Relaxed crystal structures

CdGeBi2 (I-42d), relaxed in r2SCAN+rVV10:
{"group": "I-42d", "cell": {"a": 6.588, "c": 12.605}, "sites": [["Cd", "4a", 0, 0, 0], ["Ge", "4b", 0, 0, 0.5], ["Bi", "8d", 0.2674, 0.25, 0.125]]}

HgSnBi2 (I-42d), relaxed in r2SCAN+rVV10:
{"group": "I-42d", "cell": {"a": 6.74, "c": 13.299}, "sites": [["Hg", "4a", 0, 0, 0], ["Sn", "4b", 0, 0, 0.5], ["Bi", "8d", 0.245, 0.25, 0.125]]}

CdGeAs2 (I-42d), relaxed in r2SCAN+rVV10:
{"group": "I-42d", "cell": {"a": 5.957, "c": 11.236}, "sites": [["Cd", "4a", 0, 0, 0], ["Ge", "4b", 0, 0, 0.5], ["As", "8d", 0.2784, 0.25, 0.125]]}

CdSnSb2 (I-42d), relaxed in r2SCAN:
{"group": "I-42d", "cell": {"a": 6.568, "c": 12.972}, "sites": [["Cd", "4a", 0, 0, 0], ["Sn", "4b", 0, 0, 0.5], ["Sb", "8d", 0.2486, 0.25, 0.125]]}
